Relaxed structures: RbKGe2H6

In RbKGe2H6, every Rb atom was replaced by Ag, Cs or Tl. Each began in the structure of RbKGe2H6, and the atoms and the lattice relaxed within its symmetry.

RbKGe2H6 (Pm), relaxed in vdW-DF3-opt2 (Quantum ESPRESSO):
{"group": "Pm", "cell": {"a": 4.774, "b": 5.392, "c": 6.943, "beta": 109.52}, "sites": [["Ge", "1a", 0.561, 0, 0.179], ["Ge", "1b", 0.4302, 0.5, 0.8272], ["H", "1a", 0.8831, 0, 0.1533], ["H", "1b", 0.0907, 0.5, 0.8243], ["H", "2c", 0.3569, 0.2826, 0.6561], ["H", "2c", 0.6592, 0.2144, 0.352], ["K", "1a", 0.8869, 0, 0.7444], ["Rb", "1b", 0.116, 0.5, 0.2556]]}

RbKGe2H6 (Pm), relaxed in r2SCAN+rVV10 (our DFT code):
{"group": "Pm", "cell": {"a": 4.818, "b": 5.42, "c": 6.979, "beta": 109.46}, "sites": [["Ge", "1a", 0.5617, 0, 0.1823], ["Ge", "1b", 0.4307, 0.5, 0.8233], ["H", "1a", 0.8767, 0, 0.1546], ["H", "1b", 0.0999, 0.5, 0.8256], ["H", "2c", 0.3555, 0.2853, 0.6548], ["H", "2c", 0.6586, 0.2124, 0.3522], ["K", "1a", 0.8881, 0, 0.7476], ["Rb", "1b", 0.1145, 0.5, 0.2527]]}

RbKGe2H6 (Pm), relaxed in LDA (SIESTA):
{"group": "Pm", "cell": {"a": 4.577, "b": 5.277, "c": 6.732, "beta": 108.71}, "sites": [["Ge", "1a", 0.5619, 0, 0.1712], ["Ge", "1b", 0.4304, 0.5, 0.8331], ["H", "1a", 0.9093, 0, 0.1561], ["H", "1b", 0.0703, 0.5, 0.8252], ["H", "2c", 0.3564, 0.2779, 0.6543], ["H", "2c", 0.6567, 0.2185, 0.3523], ["K", "1a", 0.8845, 0, 0.7434], ["Rb", "1b", 0.1173, 0.5, 0.2579]]}

KAgGe2H6 (Pm), relaxed in PBEsol (our DFT code):
{"group": "Pm", "cell": {"a": 4.914, "b": 5.41, "c": 6.747, "beta": 107.97}, "sites": [["Ag", "1b", 0.6589, 0.5, 0.2242], ["Ge", "1a", 0.5858, 0, 0.1638], ["Ge", "1b", 0.4427, 0.5, 0.8352], ["H", "1a", 0.8925, 0, 0.1271], ["H", "1b", 0.1048, 0.5, 0.7794], ["H", "2c", 0.4616, 0.2782, 0.6878], ["H", "2c", 0.719, 0.2098, 0.3708], ["K", "1a", 0.9541, 0, 0.7531]]}

KAgGe2H6 (Pm), relaxed in r2SCAN (our DFT code):
{"group": "Pm", "cell": {"a": 4.972, "b": 5.549, "c": 6.811, "beta": 110.29}, "sites": [["Ag", "1b", 0.6696, 0.5, 0.2194], ["Ge", "1a", 0.5965, 0, 0.1771], ["Ge", "1b", 0.4362, 0.5, 0.8254], ["H", "1a", 0.8922, 0, 0.138], ["H", "1b", 0.1021, 0.5, 0.7696], ["H", "2c", 0.4497, 0.2852, 0.6805], ["H", "2c", 0.7291, 0.2076, 0.3722], ["K", "1a", 0.9458, 0, 0.7652]]}

KAgGe2H6 (Pm), relaxed in vdW-DF3-opt2 (Quantum ESPRESSO, second run) (doubtful: it relaxed to a cell whose proportions differ from the given one's by over 8%):
{"group": "Pm", "cell": {"a": 4.721, "b": 5.54, "c": 6.718, "beta": 108.75}, "sites": [["Ag", "1b", 0.6783, 0.5, 0.2251], ["Ge", "1a", 0.5982, 0, 0.1694], ["Ge", "1b", 0.4332, 0.5, 0.8292], ["H", "1a", 0.9225, 0, 0.1396], ["H", "1b", 0.0813, 0.5, 0.7814], ["H", "2c", 0.4417, 0.2837, 0.6774], ["H", "2c", 0.7298, 0.2086, 0.373], ["K", "1a", 0.9436, 0, 0.7544]]}

KAgGe2H6 (Pm), relaxed in r2SCAN+rVV10 (our DFT code):
{"group": "Pm", "cell": {"a": 4.737, "b": 5.53, "c": 6.698, "beta": 110.59}, "sites": [["Ag", "1a", 0.5398, 0, 0.2201], ["Ge", "1a", 0.3891, 0, 0.8186], ["Ge", "1b", 0.5635, 0.5, 0.1761], ["H", "1a", 0.6924, 0, 0.7725], ["H", "1b", 0.2211, 0.5, 0.1595], ["H", "2c", 0.237, 0.2153, 0.6673], ["H", "2c", 0.6453, 0.292, 0.376], ["K", "1b", 0.8297, 0.5, 0.7664]]}

KAgGe2H6 (Pm), relaxed in LDA (SIESTA) (doubtful: it relaxed to a cell whose proportions differ from the given one's by over 8%):
{"group": "Pm", "cell": {"a": 4.431, "b": 5.397, "c": 6.484, "beta": 108.12}, "sites": [["Ag", "1b", 0.6744, 0.5, 0.23], ["Ge", "1a", 0.6083, 0, 0.1631], ["Ge", "1b", 0.4336, 0.5, 0.8241], ["H", "1a", 0.9735, 0, 0.1605], ["H", "1b", 0.057, 0.5, 0.7794], ["H", "2c", 0.4367, 0.2784, 0.663], ["H", "2c", 0.7173, 0.2127, 0.3802], ["K", "1a", 0.9451, 0, 0.7562]]}

CsKGe2H6 (Pm), relaxed in PBEsol (our DFT code):
{"group": "Pm", "cell": {"a": 4.906, "b": 5.584, "c": 7.106, "beta": 108.97}, "sites": [["Cs", "1b", 0.1176, 0.5, 0.2592], ["Ge", "1a", 0.5535, 0, 0.1724], ["Ge", "1b", 0.4277, 0.5, 0.8385], ["H", "1a", 0.8642, 0, 0.1412], ["H", "1b", 0.0884, 0.5, 0.8166], ["H", "2c", 0.3745, 0.2908, 0.6715], ["H", "2c", 0.654, 0.2052, 0.3421], ["K", "1a", 0.8914, 0, 0.7449]]}

CsKGe2H6 (Pm), relaxed in r2SCAN (our DFT code):
{"group": "Pm", "cell": {"a": 5.014, "b": 5.706, "c": 7.257, "beta": 109.44}, "sites": [["Cs", "1b", 0.115, 0.5, 0.2538], ["Ge", "1a", 0.5559, 0, 0.1838], ["Ge", "1b", 0.4258, 0.5, 0.8285], ["H", "1a", 0.8498, 0, 0.1445], ["H", "1b", 0.0987, 0.5, 0.8116], ["H", "2c", 0.3719, 0.2957, 0.6676], ["H", "2c", 0.6588, 0.2005, 0.347], ["K", "1a", 0.8934, 0, 0.7487]]}

CsKGe2H6 (Pm), relaxed in vdW-DF3-opt2 (Quantum ESPRESSO, second run):
{"group": "Pm", "cell": {"a": 4.931, "b": 5.599, "c": 7.129, "beta": 109.28}, "sites": [["Cs", "1b", 0.1173, 0.5, 0.2586], ["Ge", "1a", 0.5536, 0, 0.1785], ["Ge", "1b", 0.4247, 0.5, 0.836], ["H", "1a", 0.8584, 0, 0.1404], ["H", "1b", 0.0834, 0.5, 0.8079], ["H", "2c", 0.3758, 0.2895, 0.67], ["H", "2c", 0.6607, 0.2051, 0.3481], ["K", "1a", 0.8895, 0, 0.7425]]}

CsKGe2H6 (Pm), relaxed in r2SCAN+rVV10 (our DFT code):
{"group": "Pm", "cell": {"a": 4.952, "b": 5.62, "c": 7.136, "beta": 109.16}, "sites": [["Cs", "1b", 0.1148, 0.5, 0.2544], ["Ge", "1a", 0.5565, 0, 0.1835], ["Ge", "1b", 0.424, 0.5, 0.8296], ["H", "1a", 0.8549, 0, 0.1441], ["H", "1b", 0.0908, 0.5, 0.8079], ["H", "2c", 0.3743, 0.2922, 0.6667], ["H", "2c", 0.6594, 0.2034, 0.3495], ["K", "1a", 0.8916, 0, 0.7482]]}

CsKGe2H6 (Pm), relaxed in LDA (SIESTA):
{"group": "Pm", "cell": {"a": 4.725, "b": 5.442, "c": 6.877, "beta": 108.36}, "sites": [["Cs", "1b", 0.1158, 0.5, 0.2599], ["Ge", "1a", 0.554, 0, 0.1724], ["Ge", "1b", 0.426, 0.5, 0.8386], ["H", "1a", 0.8829, 0, 0.1446], ["H", "1b", 0.0685, 0.5, 0.8097], ["H", "2c", 0.3758, 0.2836, 0.6654], ["H", "2c", 0.6561, 0.2103, 0.3498], ["K", "1a", 0.8889, 0, 0.7443]]}

KTlGe2H6 (Pm), relaxed in PBEsol (our DFT code) (doubtful: two programs disagree under PBEsol):
{"group": "Pm", "cell": {"a": 4.754, "b": 5.23, "c": 6.8, "beta": 110.25}, "sites": [["Ge", "1a", 0.3941, 0, 0.837], ["Ge", "1b", 0.6259, 0.5, 0.1748], ["H", "1a", 0.7333, 0, 0.8391], ["H", "1b", 0.2705, 0.5, 0.1369], ["H", "2c", 0.2941, 0.2228, 0.6618], ["H", "2c", 0.6807, 0.2759, 0.3504], ["K", "1b", 0.8499, 0.5, 0.741], ["Tl", "1a", 0.1764, 0, 0.2468]]}

KTlGe2H6 (Pm), relaxed in r2SCAN (our DFT code) (doubtful: two programs disagree under PBEsol):
{"group": "Pm", "cell": {"a": 4.927, "b": 5.301, "c": 6.977, "beta": 110.16}, "sites": [["Ge", "1a", 0.3702, 0, 0.8229], ["Ge", "1b", 0.6565, 0.5, 0.1962], ["H", "1a", 0.7017, 0, 0.845], ["H", "1b", 0.3126, 0.5, 0.1231], ["H", "2c", 0.2893, 0.2205, 0.6576], ["H", "2c", 0.6793, 0.281, 0.3594], ["K", "1b", 0.8457, 0.5, 0.7483], ["Tl", "1a", 0.176, 0, 0.2304]]}

KTlGe2H6 (Pm), relaxed in vdW-DF3-opt2 (Quantum ESPRESSO):
{"group": "Pm", "cell": {"a": 4.815, "b": 5.208, "c": 6.819, "beta": 110.38}, "sites": [["Ge", "1a", 0.5443, 0, 0.1902], ["Ge", "1b", 0.4428, 0.5, 0.8264], ["H", "1a", 0.8387, 0, 0.1302], ["H", "1b", 0.1109, 0.5, 0.8291], ["H", "2c", 0.3696, 0.2744, 0.6539], ["H", "2c", 0.6766, 0.2244, 0.362], ["K", "1a", 0.8988, 0, 0.7479], ["Tl", "1b", 0.0721, 0.5, 0.2444]]}

KTlGe2H6 (Pm), relaxed in r2SCAN+rVV10 (our DFT code):
{"group": "Pm", "cell": {"a": 4.85, "b": 5.225, "c": 6.863, "beta": 110.6}, "sites": [["Ge", "1a", 0.5459, 0, 0.1945], ["Ge", "1b", 0.4438, 0.5, 0.8221], ["H", "1a", 0.8316, 0, 0.1308], ["H", "1b", 0.1222, 0.5, 0.834], ["H", "2c", 0.3653, 0.2765, 0.6524], ["H", "2c", 0.6786, 0.2226, 0.3627], ["K", "1a", 0.8994, 0, 0.7508], ["Tl", "1b", 0.069, 0.5, 0.2377]]}

KTlGe2H6 (Pm), relaxed in LDA (SIESTA):
{"group": "Pm", "cell": {"a": 4.576, "b": 5.114, "c": 6.595, "beta": 109.89}, "sites": [["Ge", "1a", 0.5528, 0, 0.1714], ["Ge", "1b", 0.4383, 0.5, 0.8359], ["H", "1a", 0.8971, 0, 0.1487], ["H", "1b", 0.0803, 0.5, 0.8293], ["H", "2c", 0.3625, 0.2719, 0.6516], ["H", "2c", 0.6632, 0.2307, 0.3549], ["K", "1a", 0.8888, 0, 0.7426], ["Tl", "1b", 0.0913, 0.5, 0.2593]]}

CsKGe2H6 (Pm), held on the lattice of RbKGe2H6, relaxed in HSE06 (our DFT code):
{"group": "Pm", "cell": {"a": 4.92, "b": 5.568, "c": 7.166, "beta": 110.08}, "sites": [["Cs", "1a", 0.1379, 0, 0.2574], ["Ge", "1a", 0.4102, 0, 0.8329], ["Ge", "1b", 0.6222, 0.5, 0.1793], ["H", "1a", 0.7237, 0, 0.8098], ["H", "1b", 0.2839, 0.5, 0.1429], ["H", "2c", 0.2982, 0.2098, 0.6696], ["H", "2c", 0.6851, 0.2949, 0.3465], ["K", "1b", 0.8555, 0.5, 0.7455]]}

CsKGe2H6 (Pm), held on the lattice of RbKGe2H6, relaxed in PBEsol (our DFT code):
{"group": "Pm", "cell": {"a": 4.764, "b": 5.421, "c": 6.952, "beta": 109.16}, "sites": [["Cs", "1b", 0.1199, 0.5, 0.2611], ["Ge", "1a", 0.5557, 0, 0.1715], ["Ge", "1b", 0.4239, 0.5, 0.8399], ["H", "1a", 0.8765, 0, 0.1421], ["H", "1b", 0.0725, 0.5, 0.8114], ["H", "2c", 0.3731, 0.2845, 0.6697], ["H", "2c", 0.6587, 0.2097, 0.346], ["K", "1a", 0.8879, 0, 0.7424]]}

CsKGe2H6 (Pm), held on the lattice of RbKGe2H6, relaxed in r2SCAN (our DFT code):
{"group": "Pm", "cell": {"a": 4.88, "b": 5.495, "c": 7.086, "beta": 109.7}, "sites": [["Cs", "1b", 0.1179, 0.5, 0.2556], ["Ge", "1a", 0.5583, 0, 0.1829], ["Ge", "1b", 0.4209, 0.5, 0.8304], ["H", "1a", 0.8602, 0, 0.1442], ["H", "1b", 0.0822, 0.5, 0.8052], ["H", "2c", 0.371, 0.2879, 0.6665], ["H", "2c", 0.6644, 0.2068, 0.3509], ["K", "1a", 0.8896, 0, 0.747]]}

CsKGe2H6 (Pm), held on the lattice of RbKGe2H6, relaxed in vdW-DF3-opt2 (Quantum ESPRESSO, second run):
{"group": "Pm", "cell": {"a": 4.797, "b": 5.414, "c": 6.977, "beta": 109.43}, "sites": [["Cs", "1b", 0.1197, 0.5, 0.2604], ["Ge", "1a", 0.5549, 0, 0.1772], ["Ge", "1b", 0.4216, 0.5, 0.8375], ["H", "1a", 0.8686, 0, 0.1402], ["H", "1b", 0.0695, 0.5, 0.8037], ["H", "2c", 0.3744, 0.2824, 0.6686], ["H", "2c", 0.6648, 0.2104, 0.3514], ["K", "1a", 0.8875, 0, 0.7412]]}

CsKGe2H6 (Pm), held on the lattice of RbKGe2H6, relaxed in r2SCAN+rVV10 (our DFT code):
{"group": "Pm", "cell": {"a": 4.818, "b": 5.42, "c": 6.979, "beta": 109.46}, "sites": [["Cs", "1b", 0.1173, 0.5, 0.2559], ["Ge", "1a", 0.5588, 0, 0.1827], ["Ge", "1b", 0.4196, 0.5, 0.8309], ["H", "1a", 0.8658, 0, 0.1445], ["H", "1b", 0.0753, 0.5, 0.8022], ["H", "2c", 0.3724, 0.2845, 0.665], ["H", "2c", 0.6646, 0.2094, 0.3534], ["K", "1a", 0.8891, 0, 0.747]]}

CsKGe2H6 (Pm), held on the lattice of RbKGe2H6, relaxed in LDA (SIESTA):
{"group": "Pm", "cell": {"a": 4.577, "b": 5.276, "c": 6.733, "beta": 108.74}, "sites": [["Cs", "1b", 0.1189, 0.5, 0.2614], ["Ge", "1a", 0.5572, 0, 0.1714], ["Ge", "1b", 0.4219, 0.5, 0.8391], ["H", "1a", 0.8973, 0, 0.146], ["H", "1b", 0.0521, 0.5, 0.8056], ["H", "2c", 0.3712, 0.2768, 0.663], ["H", "2c", 0.6616, 0.2144, 0.3538], ["K", "1a", 0.887, 0, 0.7428]]}
